Relaxed structures: BeMgCd2Te4

In BeMgCd2Te4, a fraction x of the Te atoms was replaced by Se. Every composition used one cell of 8 atoms with 4 of these sites, and the atoms and the lattice relaxed.

BeMgCd2Te4 (P-42m), relaxed in AM05 (VASP):
{"group": "P-42m", "cell": {"a": 6.304, "c": 6.223}, "sites": [["Be", "1a", 0, 0, 0], ["Cd", "2f", 0, 0.5, 0.5], ["Mg", "1d", 0.5, 0.5, 0], ["Te", "4n", 0.2296, 0.2296, 0.775]]}

BeMgCd2Te4 (P-42m), relaxed in r2SCAN+D3(BJ) (VASP):
{"group": "P-42m", "cell": {"a": 6.287, "c": 6.231}, "sites": [["Be", "1a", 0, 0, 0], ["Cd", "2f", 0, 0.5, 0.5], ["Mg", "1d", 0.5, 0.5, 0], ["Te", "4n", 0.2308, 0.2308, 0.7759]]}

BeMgCd2Te4 (P-42m), relaxed in r2SCAN-L (VASP):
{"group": "P-42m", "cell": {"a": 6.309, "c": 6.287}, "sites": [["Be", "1a", 0, 0, 0], ["Cd", "2f", 0, 0.5, 0.5], ["Mg", "1d", 0.5, 0.5, 0], ["Te", "4n", 0.2309, 0.2309, 0.7774]]}

BeMgCd2Te3Se (Cm), relaxed in PBEsol (our DFT code):
{"group": "Cm", "cell": {"a": 8.7, "b": 8.737, "c": 6.082, "beta": 90.8}, "sites": [["Be", "2a", 0.0135, 0, 0.0101], ["Cd", "4b", 0.2492, 0.2457, 0.49], ["Mg", "2a", 0.4831, 0, 0.0117], ["Se", "2a", 0.2277, 0, 0.2272], ["Te", "2a", 0.2714, 0.5, 0.2178], ["Te", "4b", 0.003, 0.2302, 0.7765]]}

BeMgCd2Te3Se (Cm), relaxed in AM05 (VASP):
{"group": "Cm", "cell": {"a": 8.729, "b": 8.77, "c": 6.117, "beta": 90.74}, "sites": [["Be", "2a", 0.0137, 0, 0.0102], ["Cd", "4b", 0.249, 0.246, 0.4903], ["Mg", "2a", 0.4835, 0, 0.0111], ["Se", "2a", 0.2281, 0, 0.2268], ["Te", "2a", 0.2712, 0.5, 0.2182], ["Te", "4b", 0.0027, 0.2302, 0.7766]]}

BeMgCd2Te3Se (Cm), relaxed in r2SCAN-L (VASP):
{"group": "Cm", "cell": {"a": 8.72, "b": 8.782, "c": 6.189, "beta": 90.74}, "sites": [["Be", "2a", 0.0142, 0, 0.0095], ["Cd", "4b", 0.2477, 0.2452, 0.4899], ["Mg", "2a", 0.4856, 0, 0.0115], ["Se", "2a", 0.2303, 0, 0.2225], ["Te", "2a", 0.2709, 0.5, 0.2184], ["Te", "4b", 0.0018, 0.2316, 0.7792]]}

BeMgCd2Te2Se2 (Cmm2), relaxed in PBEsol (our DFT code):
{"group": "Cmm2", "cell": {"a": 8.515, "b": 8.626, "c": 5.953}, "sites": [["Be", "2a", 0, 0, 0.981], ["Cd", "4c", 0.25, 0.25, 0.5205], ["Mg", "2b", 0, 0.5, 0.977], ["Se", "4d", 0.2268, 0, 0.7784], ["Te", "4e", 0, 0.2308, 0.222]]}

BeMgCd2Te2Se2 (Cmm2), relaxed in AM05 (VASP):
{"group": "Cmm2", "cell": {"a": 8.54, "b": 8.657, "c": 5.989}, "sites": [["Be", "2a", 0, 0, 0.9809], ["Cd", "4c", 0.25, 0.25, 0.5199], ["Mg", "2b", 0, 0.5, 0.9781], ["Se", "4d", 0.2272, 0, 0.7785], ["Te", "4e", 0, 0.2307, 0.2221]]}

BeMgCd2Te2Se2 (Cmm2), relaxed in r2SCAN+D3(BJ) (VASP):
{"group": "Cmm2", "cell": {"a": 8.503, "b": 8.639, "c": 5.991}, "sites": [["Be", "2a", 0, 0, 0.9809], ["Cd", "4c", 0.25, 0.25, 0.5205], ["Mg", "2b", 0, 0.5, 0.9775], ["Se", "4d", 0.2283, 0, 0.7795], ["Te", "4e", 0, 0.2321, 0.2208]]}

BeMgCd2Te2Se2 (Cmm2), relaxed in r2SCAN-L (VASP):
{"group": "Cmm2", "cell": {"a": 8.516, "b": 8.685, "c": 6.058}, "sites": [["Be", "2a", 0, 0, 0.9793], ["Cd", "4c", 0.25, 0.25, 0.5199], ["Mg", "2b", 0, 0.5, 0.9831], ["Se", "4d", 0.2294, 0, 0.7801], ["Te", "4e", 0, 0.231, 0.2189]]}

BeMgCd2TeSe3 (Cm), relaxed in PBEsol (our DFT code):
{"group": "Cm", "cell": {"a": 8.43, "b": 8.354, "c": 5.87, "beta": 90.8}, "sites": [["Be", "2a", 0.0124, 0, 0.991], ["Cd", "4b", 0.2484, 0.2448, 0.5104], ["Mg", "2a", 0.4851, 0, 0.9895], ["Se", "2a", 0.2295, 0, 0.2221], ["Se", "4b", 0.0026, 0.2276, 0.7797], ["Te", "2a", 0.2708, 0.5, 0.2172]]}

BeMgCd2TeSe3 (Cm), relaxed in AM05 (VASP):
{"group": "Cm", "cell": {"a": 8.459, "b": 8.382, "c": 5.902, "beta": 90.75}, "sites": [["Be", "2a", 0.0125, 0, 0.991], ["Cd", "4b", 0.2484, 0.2451, 0.5101], ["Mg", "2a", 0.4853, 0, 0.99], ["Se", "2a", 0.2296, 0, 0.2218], ["Se", "4b", 0.0025, 0.228, 0.7799], ["Te", "2a", 0.2707, 0.5, 0.2174]]}

BeMgCd2TeSe3 (Cm), relaxed in r2SCAN-L (VASP):
{"group": "Cm", "cell": {"a": 8.46, "b": 8.379, "c": 5.972, "beta": 90.67}, "sites": [["Be", "2a", 0.0119, 0, 0.9929], ["Cd", "4b", 0.2488, 0.244, 0.5104], ["Mg", "2a", 0.4856, 0, 0.9872], ["Se", "2a", 0.2314, 0, 0.2174], ["Se", "4b", 0.0024, 0.2288, 0.7824], ["Te", "2a", 0.2686, 0.5, 0.2168]]}

BeMgCd2Se4 (P-42m), relaxed in PBEsol (our DFT code):
{"group": "P-42m", "cell": {"a": 5.818, "c": 5.76}, "sites": [["Be", "1a", 0, 0, 0], ["Cd", "2f", 0, 0.5, 0.5], ["Mg", "1d", 0.5, 0.5, 0], ["Se", "4n", 0.2282, 0.2282, 0.7811]]}

BeMgCd2Se4 (P-42m), relaxed in AM05 (VASP):
{"group": "P-42m", "cell": {"a": 5.837, "c": 5.791}, "sites": [["Be", "1a", 0, 0, 0], ["Cd", "2f", 0, 0.5, 0.5], ["Mg", "1d", 0.5, 0.5, 0], ["Se", "4n", 0.2285, 0.2285, 0.7813]]}

BeMgCd2Se4 (P-42m), relaxed in r2SCAN+D3(BJ) (VASP):
{"group": "P-42m", "cell": {"a": 5.809, "c": 5.801}, "sites": [["Be", "1a", 0, 0, 0], ["Cd", "2f", 0, 0.5, 0.5], ["Mg", "1d", 0.5, 0.5, 0], ["Se", "4n", 0.2296, 0.2296, 0.7826]]}

BeMgCd2Se4 (P-42m), relaxed in r2SCAN-L (VASP):
{"group": "P-42m", "cell": {"a": 5.832, "c": 5.861}, "sites": [["Be", "1a", 0, 0, 0], ["Cd", "2f", 0, 0.5, 0.5], ["Mg", "1d", 0.5, 0.5, 0], ["Se", "4n", 0.2298, 0.2298, 0.7839]]}
